Relaxed structures from a DFT study of these cases:
- N on Si's site with added H near the interface of Al2O3 on Si(001)
- N on Si's site near the interface of Al2O3 on Si(001)

They can include metastable forms and reference structures, such as a clean host or a free molecule. Learned potentials proposed many of the starting structures, and made any amorphous part.

A periodic cell (Al54H5O93Si104, charge -1), relaxed in r2SCAN:
256
Lattice="10.8885 0 0 0 10.8885 0 0.0498 0.3116 31.9149" pbc="T T T"
O 1.458 4.254 0.01
O 4.043 7.098 0.087
Si 8.37 2.579 0.549
Si 0.244 5.303 0.523
Si 5.112 5.926 0.528
Si 6.005 10.43 0.491
Si 7.741 8.768 0.635
Si 10.7 0.438 0.682
Si 2.568 3.203 0.692
Si 3.051 8.255 0.708
Si 6.864 1.337 1.835
Si 1.391 6.967 1.81
Si 6.81 6.976 1.833
Si 1.436 1.556 1.947
Si 9.571 4.168 1.868
Si 9.507 9.693 1.878
Si 4.106 4.359 1.981
Si 4.314 9.679 1.998
Si 5.515 2.85 3.139
Si 2.835 0.154 3.228
Si 8.212 5.596 3.159
Si 0.052 8.325 3.184
Si 8.215 0.137 3.335
Si 0.015 2.861 3.318
Si 2.721 5.679 3.325
Si 5.54 8.261 3.37
Si 6.861 4.219 4.535
Si 4.153 1.546 4.573
Si 1.389 4.258 4.644
Si 9.568 6.963 4.563
Si 1.449 9.661 4.578
Si 9.568 1.505 4.673
Si 4.095 6.994 4.705
Si 6.887 9.641 4.684
Si 0.066 0.118 5.948
Si 5.518 0.19 5.928
Si 5.486 5.556 5.933
Si 2.767 2.87 5.965
Si 8.204 2.902 5.976
Si 0.045 5.638 5.982
Si 8.239 8.279 6.012
Si 2.852 8.447 6.067
Si 1.379 1.505 7.324
Si 6.855 1.524 7.33
Si 4.131 4.226 7.322
Si 9.575 4.258 7.334
Si 6.857 6.882 7.329
Si 1.441 7.009 7.319
Si 9.608 9.664 7.338
Si 4.305 9.87 7.54
H 5.256 10.784 8.58
Si 8.222 0.135 8.675
Si 2.682 0.171 8.73
Si 0.02 2.863 8.681
Si 5.47 2.868 8.684
Si 2.766 5.59 8.67
Si 8.215 5.57 8.713
Si 5.516 8.228 8.702
Si 0.055 8.311 8.703
Si 4.111 1.495 10.022
Si 1.399 4.225 10.027
Si 6.852 9.653 10.02
Si 9.562 1.491 10.077
Si 6.838 4.213 10.06
Si 4.135 6.906 10.072
Si 9.564 6.974 10.051
Si 1.366 9.671 10.099
Si 5.513 0.162 11.346
Si 2.749 2.849 11.38
Si 8.167 2.84 11.435
Si 0.04 5.605 11.365
Si 2.761 8.288 11.411
Si 8.213 8.322 11.433
Si 10.902 0.132 11.485
Si 5.532 5.591 11.451
Si 4.154 4.167 12.705
Si 9.533 4.279 12.704
Si 4.181 9.681 12.671
Si 1.4 1.519 12.802
Si 6.817 1.462 12.834
Si 1.378 6.928 12.778
Si 6.906 6.959 12.848
Si 9.514 9.67 12.863
Si 2.819 5.517 14.011
Si 10.836 2.933 14.057
Si 5.524 8.41 14.099
Si 2.846 10.983 14.057
Si 5.443 2.846 14.168
Si 8.267 5.561 14.227
Si 10.875 8.268 14.172
Si 8.141 11.025 14.283
Si 4.144 6.968 15.267
Si 1.435 4.188 15.364
Si 1.432 9.667 15.375
Si 9.491 1.651 15.528
Si 6.819 4.185 15.538
Si 4.093 1.459 15.562
Si 9.59 6.933 15.69
Si 6.757 9.669 15.723
Si 0.459 0.603 16.417
Si 2.156 2.282 16.569
Si 5.679 5.893 16.648
Si 2.667 8.133 16.622
Si 0.514 5.801 16.759
Si 7.945 2.72 17.045
Si 7.962 8.087 17.036
Si 5.58 0.417 17.097
O 1.57 7.01 17.184
O 6.841 6.888 17.316
O 6.953 1.374 17.522
H 4.881 5.352 17.766
O 3.588 8.72 17.805
H 0.157 0.327 17.854
O 2.192 2.356 18.239
O 0.425 5.032 18.21
O 8.504 8.741 18.411
O 8.273 3.339 18.482
O 5.183 0.368 18.744
Al 1.068 3.623 19.242
Al 1.606 0.85 19.274
O 1.504 10.023 19.29
Al 7.013 0.884 19.407
Al 3.728 8.27 19.459
O 8.776 0.607 19.607
O 2.51 4.671 19.586
O 5.431 7.621 19.603
O 0.34 2.053 19.685
Al 1.165 6.047 19.739
O 5.437 4.691 19.832
O 7.927 5.615 19.862
Al 8.643 9.635 19.936
Al 6.265 6.162 20.019
O 2.251 7.471 20.014
Al 7.619 3.777 20.143
O 10.694 7.205 20.093
O 6.577 2.289 20.326
O 6.904 10.165 20.333
Al 4.429 0.203 20.422
Al 0.859 8.778 20.358
O 2.884 1.048 20.509
Al 9.827 1.603 20.626
Al 3.913 4.425 20.568
O 0.291 4.678 20.579
Al 9.125 6.633 20.703
O 4.279 9.396 20.716
O 10.17 9.626 20.808
Al 6.023 8.709 20.98
O 8.082 8.106 21.094
O 9.068 3.136 21.164
O 4.134 3.033 21.628
O 6.111 6.617 21.78
O 5.22 0.728 21.934
O 10.612 0.932 22.044
O 3.414 5.494 21.997
Al 2.811 1.905 22.058
Al 5.849 2.496 22.069
O 6.928 4.054 22.059
Al 10.441 4.434 22.142
O 1.38 9.213 22.116
O 9.089 5.691 22.234
O 1.523 3.112 22.376
Al 10.644 10.036 22.517
Al 4.657 6.464 22.748
O 6.218 9.134 22.748
O 7.369 1.666 22.912
Al 8.213 8.442 22.893
Al 6.67 10.928 22.909
Al 8.327 3.117 22.972
Al 2.179 4.642 22.968
O 0.725 5.602 23.059
Al 7.226 5.574 23.097
O 10.001 8.302 23.183
O 2.18 0.893 23.338
O 3.985 7.959 23.266
O 8.356 10.216 23.251
O 10.071 3.17 23.448
Al 2.433 8.769 23.41
Al 0.428 1.808 23.512
Al 10.909 6.989 23.949
O 5.297 2.728 23.97
O 5.49 5.569 23.985
O 7.658 7.146 23.961
O 10.752 10.822 24.245
O 7.954 4.347 24.31
Al 4.986 9.176 24.279
O 2.999 4.118 24.416
O 5.741 10.827 24.507
O 1.47 7.841 24.575
Al 4.755 4.204 24.707
O 3.21 9.76 24.724
Al 9.136 10.49 24.838
Al 2.154 0.449 25.093
Al 5.082 1.423 25.096
O 1.046 2.061 25.297
O 10.25 6.16 25.357
Al 8.873 5.06 25.594
Al 7.403 7.677 25.65
O 5.713 8.284 25.647
O 3.453 1.579 25.712
O 8.551 9.052 25.699
Al 2.315 3.173 25.856
O 8.561 0.62 26.182
Al 2.006 8.441 26.198
O 7.72 6.094 26.445
O 1.439 10.223 26.434
O 4.488 4.344 26.484
O 1.85 4.929 26.515
O 5.883 2.025 26.565
O 9.877 4.221 26.809
O 3.473 7.438 26.76
Al 0.287 5.744 26.911
Al 3.382 5.702 27.063
Al 7.363 1.379 27.18
O 0.804 7.522 27.177
Al 5.186 8.109 27.417
Al 8.229 9.755 27.364
O 2.725 2.908 27.744
Al 4.725 2.867 27.678
O 7.257 8.287 27.678
Al 0.413 10.861 27.747
Al 9.682 2.98 27.999
O 9.938 9.723 27.951
O 7.969 2.655 28.179
Al 7.619 6.587 28.172
O 7.054 10.891 28.21
O 10.617 1.517 28.337
O 5.658 6.544 28.262
O 4.686 9.434 28.365
O 9.446 6.881 28.518
Al 10.646 8.132 28.477
O 0.529 5.226 28.675
O 4.428 1.357 28.767
O 3.317 5.283 28.848
Al 1.91 4.195 28.922
O 1.805 10.938 28.927
Al 2.7 1.544 28.95
O 5.603 3.781 28.95
Al 5.454 10.756 29.12
O 7.967 5.226 29.293
Al 5.004 5.404 29.419
Al 7.283 3.642 29.534
Al 9.822 5.411 29.62
O 9.919 3.52 29.681
O 1.645 2.682 29.907
O 0.574 8.585 29.873
Al 10.844 2.071 30.196
Al 1.408 9.942 30.377
O 5.707 10.92 30.832
O 0.397 0.424 31.025
O 5.537 5.555 31.029
O 7.544 3.159 31.148
O 10.307 6.027 31.159
H 8.202 8.706 31.159
H 3.439 2.899 31.524
O 2.64 9.614 31.484
O 9.788 1.982 31.87

A periodic cell (Al54H5O93Si104, charge -1), relaxed in r2SCAN:
256
Lattice="10.8885 0 0 0 10.8885 0 0.0498 0.3116 31.9149" pbc="T T T"
O 1.471 4.255 -0.002
O 4.039 7.079 0.093
Si 0.251 5.294 0.52
Si 5.114 5.912 0.535
Si 6.006 10.43 0.496
Si 8.371 2.573 0.555
Si 7.738 8.768 0.631
Si 10.698 0.43 0.688
Si 2.576 3.196 0.68
Si 3.055 8.243 0.712
Si 6.869 1.333 1.848
Si 1.392 6.956 1.812
Si 6.817 6.969 1.822
Si 1.444 1.549 1.935
Si 9.578 4.162 1.867
Si 9.496 9.689 1.889
Si 4.114 4.334 1.986
Si 4.315 9.674 1.998
Si 8.209 5.588 3.148
Si 2.852 0.168 3.226
Si 5.524 2.833 3.161
Si 0.041 8.309 3.181
Si 0.023 2.847 3.31
Si 2.714 5.65 3.319
Si 8.208 0.128 3.358
Si 5.548 8.252 3.361
Si 6.872 4.216 4.54
Si 1.429 9.677 4.546
Si 4.173 1.534 4.613
Si 9.564 6.947 4.562
Si 9.594 1.488 4.679
Si 1.385 4.237 4.652
Si 4.115 6.953 4.681
Si 6.892 9.604 4.706
Si 8.244 2.907 5.947
Si 0.08 0.109 5.971
Si 5.476 0.095 5.959
Si 2.778 2.867 5.97
Si 5.503 5.549 5.951
Si 0.027 5.612 5.975
Si 2.747 8.331 5.979
Si 8.265 8.272 6.023
H 5.623 2.693 6.23
Si 6.664 1.699 7.173
Si 1.41 1.501 7.333
Si 4.152 4.208 7.319
Si 9.574 4.243 7.346
Si 6.845 6.922 7.338
Si 1.392 6.973 7.345
Si 4.113 9.664 7.35
Si 9.589 9.687 7.36
Si 8.163 0.22 8.594
Si 2.762 0.145 8.709
Si 0.032 2.854 8.698
Si 2.777 5.594 8.66
Si 8.204 5.582 8.716
Si 0.047 8.334 8.706
Si 5.491 8.305 8.699
Si 5.455 2.911 8.761
Si 1.406 4.236 10.026
Si 9.564 6.983 10.05
Si 6.892 9.696 10.006
Si 4.115 1.508 10.065
Si 9.542 1.48 10.057
Si 6.852 4.234 10.1
Si 4.131 6.937 10.064
Si 1.394 9.678 10.091
Si 5.531 0.166 11.363
Si 8.188 2.845 11.441
Si 2.733 2.851 11.396
Si 0.042 5.612 11.368
Si 2.762 8.294 11.419
Si 8.201 8.331 11.425
Si 0.017 0.146 11.463
Si 5.532 5.622 11.453
Si 4.16 4.176 12.698
Si 9.54 4.287 12.713
Si 4.184 9.685 12.675
Si 1.39 1.519 12.811
Si 6.831 1.479 12.838
Si 1.379 6.933 12.782
Si 9.518 9.68 12.847
Si 6.902 6.977 12.857
Si 2.819 5.519 14.012
Si 10.838 2.941 14.069
Si 5.523 8.422 14.112
Si 2.851 10.992 14.059
Si 5.449 2.858 14.17
Si 8.267 5.571 14.229
Si 10.872 8.275 14.168
Si 8.149 0.143 14.283
Si 4.145 6.97 15.27
Si 1.44 4.193 15.372
Si 1.433 9.673 15.371
Si 9.494 1.656 15.535
Si 6.823 4.193 15.544
Si 4.097 1.469 15.564
Si 9.591 6.94 15.691
Si 6.762 9.678 15.728
Si 0.464 0.608 16.42
Si 2.16 2.287 16.576
Si 2.665 8.136 16.624
Si 5.68 5.899 16.654
Si 0.513 5.806 16.763
Si 7.964 8.093 17.04
Si 5.582 0.426 17.1
Si 7.947 2.727 17.052
O 1.567 7.016 17.186
O 6.842 6.896 17.317
O 6.954 1.382 17.526
H 4.883 5.358 17.773
O 3.586 8.724 17.806
H 0.163 0.325 17.855
O 2.193 2.357 18.245
O 0.424 5.037 18.214
O 8.506 8.744 18.415
O 8.276 3.344 18.489
O 5.184 0.371 18.747
Al 1.065 3.625 19.247
Al 1.605 0.851 19.28
O 1.501 10.025 19.295
Al 7.013 0.886 19.412
Al 3.727 8.271 19.461
O 8.775 0.608 19.612
O 2.507 4.672 19.59
O 5.429 7.621 19.606
O 0.338 2.054 19.688
Al 1.162 6.048 19.745
O 5.432 4.692 19.836
O 7.923 5.616 19.867
Al 8.641 9.636 19.943
Al 6.261 6.162 20.026
O 2.249 7.472 20.016
O 10.691 7.206 20.099
Al 7.618 3.778 20.151
O 6.575 2.29 20.33
O 6.902 10.166 20.336
Al 4.429 0.204 20.426
Al 0.857 8.778 20.364
O 2.883 1.048 20.515
Al 9.826 1.604 20.632
Al 3.91 4.425 20.573
O 0.288 4.678 20.584
Al 9.122 6.634 20.709
O 4.278 9.397 20.718
O 10.168 9.626 20.814
Al 6.021 8.708 20.984
O 8.079 8.107 21.099
O 9.067 3.136 21.17
O 4.132 3.033 21.633
O 6.107 6.618 21.786
O 5.219 0.728 21.938
O 10.611 0.932 22.048
O 3.41 5.494 22.002
Al 2.809 1.904 22.064
Al 5.847 2.496 22.075
O 6.927 4.054 22.063
Al 10.438 4.433 22.147
O 1.378 9.212 22.121
O 9.086 5.691 22.239
O 1.52 3.111 22.379
Al 10.641 10.035 22.523
Al 4.654 6.463 22.754
O 6.215 9.134 22.752
O 7.367 1.665 22.915
Al 8.21 8.441 22.9
Al 6.667 10.928 22.915
Al 8.325 3.116 22.977
Al 2.176 4.641 22.974
O 0.722 5.601 23.064
Al 7.223 5.573 23.103
O 9.998 8.301 23.188
O 2.178 0.892 23.344
O 3.982 7.958 23.271
O 8.353 10.215 23.256
Al 2.429 8.769 23.417
Al 0.427 1.807 23.517
O 10.07 3.169 23.453
O 5.295 2.726 23.975
O 5.486 5.566 23.99
Al 10.906 6.986 23.956
O 7.654 7.145 23.966
O 10.749 10.821 24.25
O 7.951 4.345 24.314
Al 4.983 9.175 24.286
O 2.997 4.113 24.418
O 5.738 10.825 24.513
O 1.466 7.84 24.581
Al 4.751 4.201 24.712
O 3.208 9.76 24.728
Al 9.133 10.488 24.844
Al 2.152 0.448 25.1
Al 5.079 1.421 25.102
O 1.044 2.059 25.302
O 10.246 6.156 25.363
Al 8.869 5.056 25.601
O 3.451 1.577 25.72
Al 7.399 7.674 25.657
O 5.709 8.282 25.653
O 8.546 9.05 25.703
Al 2.311 3.173 25.863
O 8.559 0.618 26.187
Al 2.001 8.436 26.205
O 7.715 6.088 26.449
O 1.436 10.219 26.439
O 4.481 4.339 26.489
O 1.846 4.928 26.512
O 5.88 2.023 26.571
O 9.873 4.215 26.815
O 3.469 7.433 26.767
Al 0.284 5.737 26.916
Al 3.374 5.697 27.071
Al 7.359 1.375 27.186
O 0.8 7.516 27.182
Al 5.181 8.103 27.424
Al 8.225 9.749 27.371
Al 4.719 2.862 27.683
O 7.254 8.28 27.683
O 2.717 2.906 27.753
Al 0.409 10.852 27.754
Al 9.679 2.973 28.005
O 9.934 9.715 27.957
O 7.965 2.649 28.187
Al 7.615 6.579 28.177
O 7.05 10.885 28.214
O 10.612 1.508 28.343
O 5.654 6.538 28.269
O 4.684 9.427 28.375
O 9.443 6.872 28.52
Al 10.641 8.124 28.483
O 0.528 5.217 28.679
O 4.422 1.35 28.768
Al 1.907 4.187 28.944
O 3.311 5.278 28.855
O 1.801 10.929 28.933
Al 2.694 1.536 28.954
O 5.598 3.775 28.954
Al 5.45 10.753 29.126
O 7.963 5.219 29.298
Al 4.999 5.397 29.425
Al 7.278 3.635 29.542
Al 9.819 5.402 29.624
O 9.918 3.512 29.687
O 1.639 2.668 29.917
O 0.572 8.575 29.877
Al 10.837 2.058 30.202
Al 1.407 9.931 30.383
O 5.705 10.927 30.837
O 0.392 0.408 31.032
O 5.535 5.541 31.035
O 7.542 3.151 31.155
O 10.309 6.021 31.159
H 8.21 8.714 31.156
H 3.454 2.908 31.507
O 2.643 9.599 31.484
O 9.784 1.97 31.871

A periodic cell (Al54H5O93Si104, charge -1), relaxed in r2SCAN:
256
Lattice="10.8885 0 0 0 10.8885 0 0.0498 0.3116 31.9149" pbc="T T T"
O 1.444 4.245 0.019
O 4.033 7.087 0.097
Si 0.232 5.298 0.526
Si 5.103 5.916 0.538
Si 5.997 10.427 0.496
Si 8.36 2.577 0.554
Si 7.729 8.759 0.64
Si 10.691 0.436 0.689
Si 2.553 3.189 0.694
Si 3.044 8.252 0.71
Si 6.854 1.335 1.84
Si 1.379 6.968 1.801
Si 6.798 6.972 1.845
Si 9.56 4.165 1.874
Si 9.491 9.691 1.879
Si 1.421 1.553 1.962
Si 4.097 4.335 1.98
Si 4.307 9.675 2.004
Si 2.837 0.158 3.234
Si 5.497 2.828 3.157
Si 8.197 5.586 3.169
Si 0.031 8.314 3.179
Si 8.199 0.132 3.337
Si 0.004 2.866 3.328
Si 2.7 5.66 3.299
Si 5.546 8.274 3.382
Si 6.842 4.209 4.548
Si 4.141 1.532 4.617
Si 1.387 4.259 4.648
Si 9.552 6.956 4.568
Si 1.413 9.678 4.559
Si 9.549 1.503 4.669
Si 4.102 6.95 4.662
Si 6.883 9.656 4.715
Si 0.039 0.128 5.958
Si 5.47 0.155 6.011
Si 2.757 2.867 5.982
Si 8.18 2.882 5.986
Si 0.015 5.615 5.976
Si 5.477 5.554 5.956
Si 2.743 8.313 5.975
Si 8.241 8.283 6.015
Si 1.334 1.54 7.311
Si 4.122 4.22 7.339
Si 9.543 4.253 7.342
Si 6.851 6.909 7.337
Si 4.147 9.61 7.326
H 3.882 1.263 7.42
Si 6.837 1.516 7.369
Si 1.383 6.973 7.351
Si 9.606 9.66 7.351
Si 2.95 0.342 8.495
Si 8.235 0.146 8.691
Si 5.488 2.901 8.72
Si 10.88 2.871 8.695
Si 2.772 5.597 8.682
Si 8.223 5.609 8.72
Si 5.49 8.267 8.695
Si 0.098 8.375 8.736
Si 1.395 4.229 10.028
Si 9.591 7.011 10.042
Si 6.861 9.664 10.037
Si 1.497 9.789 10.015
Si 4.153 1.548 10.085
Si 9.563 1.5 10.104
Si 6.862 4.246 10.072
Si 4.125 6.936 10.084
Si 0.056 0.125 11.449
Si 5.526 0.176 11.383
Si 2.737 2.855 11.403
Si 8.176 2.862 11.45
Si 0.047 5.625 11.369
Si 5.536 5.613 11.45
Si 2.744 8.329 11.392
Si 8.218 8.328 11.437
Si 4.158 4.184 12.705
Si 9.544 4.298 12.712
Si 4.178 9.682 12.676
Si 1.392 1.519 12.811
Si 6.835 1.484 12.85
Si 1.39 6.953 12.771
Si 9.53 9.697 12.844
Si 6.904 6.973 12.856
Si 2.821 5.536 14.011
Si 10.842 2.947 14.066
Si 5.526 8.425 14.108
Si 2.852 10.994 14.061
Si 5.445 2.861 14.174
Si 8.272 5.576 14.232
Si 10.875 8.282 14.163
Si 8.158 0.15 14.287
Si 4.149 6.978 15.274
Si 1.445 4.202 15.368
Si 1.433 9.676 15.373
Si 9.499 1.664 15.537
Si 6.825 4.197 15.542
Si 4.098 1.47 15.566
Si 9.597 6.948 15.69
Si 6.767 9.682 15.725
Si 0.468 0.613 16.42
Si 2.162 2.293 16.573
Si 2.668 8.143 16.625
Si 5.685 5.904 16.653
Si 0.518 5.811 16.762
Si 7.968 8.099 17.038
Si 5.586 0.427 17.098
Si 7.949 2.731 17.05
O 1.573 7.02 17.188
O 6.847 6.901 17.317
O 6.956 1.386 17.526
H 4.891 5.362 17.773
O 3.586 8.734 17.808
H 0.167 0.336 17.857
O 2.194 2.365 18.243
O 0.425 5.042 18.213
O 8.508 8.75 18.415
O 8.275 3.349 18.488
O 5.187 0.375 18.746
Al 1.069 3.631 19.244
Al 1.605 0.856 19.275
O 1.501 10.03 19.296
Al 7.014 0.892 19.41
Al 3.727 8.278 19.461
O 8.777 0.615 19.611
O 2.51 4.679 19.588
O 5.429 7.627 19.604
O 0.341 2.06 19.689
Al 1.164 6.054 19.742
O 5.436 4.696 19.837
O 7.924 5.622 19.866
Al 8.642 9.643 19.941
Al 6.262 6.168 20.021
O 2.25 7.478 20.017
Al 7.617 3.784 20.148
O 10.692 7.211 20.098
O 6.576 2.295 20.33
O 6.904 10.173 20.338
Al 4.431 0.209 20.424
Al 0.857 8.783 20.363
O 2.885 1.053 20.511
Al 9.827 1.611 20.63
Al 3.912 4.43 20.571
O 0.293 4.683 20.583
Al 9.122 6.641 20.706
O 4.28 9.402 20.718
O 10.169 9.631 20.814
Al 6.022 8.713 20.983
O 8.079 8.113 21.098
O 9.067 3.143 21.168
O 4.133 3.039 21.631
O 6.108 6.624 21.783
O 5.218 0.734 21.937
O 10.61 0.938 22.048
O 3.411 5.499 22.001
Al 2.812 1.907 22.061
Al 5.848 2.502 22.073
O 6.927 4.06 22.062
Al 10.436 4.44 22.144
O 1.378 9.216 22.12
O 9.086 5.698 22.237
O 1.524 3.114 22.381
Al 10.643 10.041 22.522
Al 4.654 6.469 22.751
O 6.216 9.139 22.751
O 7.367 1.671 22.915
Al 8.21 8.447 22.897
Al 6.667 10.933 22.913
Al 8.326 3.122 22.976
Al 2.176 4.646 22.972
O 0.722 5.606 23.063
Al 7.224 5.579 23.1
O 9.999 8.306 23.188
O 2.179 0.894 23.34
O 3.982 7.964 23.269
O 8.353 10.221 23.257
Al 2.429 8.772 23.416
Al 0.429 1.816 23.513
O 10.071 3.176 23.45
O 5.294 2.732 23.974
O 5.488 5.573 23.988
Al 10.906 6.992 23.953
O 7.655 7.151 23.964
O 10.751 10.824 24.25
O 7.952 4.351 24.313
Al 4.984 9.18 24.283
O 2.996 4.125 24.421
O 5.737 10.83 24.51
O 1.466 7.844 24.58
Al 4.752 4.208 24.71
O 3.206 9.762 24.73
Al 9.135 10.492 24.843
Al 2.149 0.451 25.096
Al 5.077 1.426 25.099
O 1.043 2.065 25.298
O 10.248 6.163 25.363
Al 8.87 5.062 25.599
O 3.449 1.581 25.713
Al 7.4 7.68 25.653
O 5.71 8.288 25.65
O 8.549 9.054 25.703
Al 2.313 3.174 25.859
O 8.558 0.621 26.187
Al 2.003 8.444 26.203
O 7.716 6.096 26.448
O 1.435 10.226 26.439
O 4.486 4.346 26.487
O 1.847 4.929 26.526
O 5.878 2.026 26.569
O 9.873 4.223 26.814
O 3.47 7.439 26.763
Al 0.283 5.747 26.916
Al 3.381 5.705 27.068
Al 7.358 1.379 27.183
O 0.801 7.525 27.183
Al 5.183 8.111 27.42
Al 8.225 9.756 27.369
O 2.724 2.907 27.745
Al 4.721 2.868 27.682
O 7.252 8.288 27.682
Al 0.409 10.861 27.753
Al 9.677 2.98 28.002
O 9.934 9.723 27.958
O 7.963 2.656 28.182
Al 7.615 6.588 28.176
O 7.05 10.892 28.215
O 10.611 1.517 28.341
O 5.653 6.546 28.267
O 4.681 9.435 28.368
O 9.441 6.882 28.522
Al 10.642 8.133 28.484
O 0.523 5.228 28.68
O 4.425 1.358 28.772
Al 1.905 4.196 28.916
O 3.313 5.284 28.852
O 1.8 10.94 28.933
Al 2.696 1.545 28.954
O 5.598 3.783 28.955
Al 5.449 10.757 29.124
O 7.961 5.227 29.296
Al 4.999 5.406 29.425
Al 7.278 3.642 29.537
Al 9.815 5.41 29.622
O 9.912 3.52 29.685
O 1.638 2.685 29.905
O 0.568 8.587 29.881
Al 10.84 2.072 30.2
Al 1.406 9.944 30.383
O 5.701 10.916 30.836
O 0.396 0.426 31.034
O 5.532 5.553 31.037
O 7.537 3.156 31.15
O 10.297 6.025 31.162
H 8.187 8.693 31.165
H 3.417 2.878 31.525
O 2.645 9.612 31.482
O 9.78 1.98 31.875
